Relaxed structures from a DFT study of gaseous Co(OMe); name: methoxocobalt

They can include metastable forms and fragments. An ion may have rearranged or come apart. Learned potentials proposed many of the starting structures.

The neutral form of Co(OMe) (1 C, 1 Co, 3 H and 1 O atoms, triplet), relaxed in ωB97X-D3(BJ):
6
pbc="F F F"
Co -0.36 -1.074 2.04
C 0.048 0.24 -0.433
O 0.539 -0.579 0.596
H -0.235 1.241 -0.077
H 0.835 0.368 -1.189
H -0.827 -0.195 -0.937

The cation of Co(OMe) (1 C, 1 Co, 3 H and 1 O atoms, charge +1, quartet), relaxed in ωB97X-D3(BJ):
6
pbc="F F F"
Co -0.32 -1.336 1.93
C 0.038 0.285 -0.45
O 0.365 -0.219 0.84
H -0.096 1.366 -0.363
H 0.883 0.081 -1.112
H -0.87 -0.177 -0.846

The anion of Co(OMe) (1 C, 1 Co, 3 H and 1 O atoms, charge -1, quartet), relaxed in ωB97X-D3(BJ):
6
pbc="F F F"
Co -0.395 -1.106 2.098
C 0.065 0.235 -0.432
O 0.557 -0.582 0.569
H -0.227 1.241 -0.075
H 0.827 0.393 -1.22
H -0.827 -0.181 -0.94
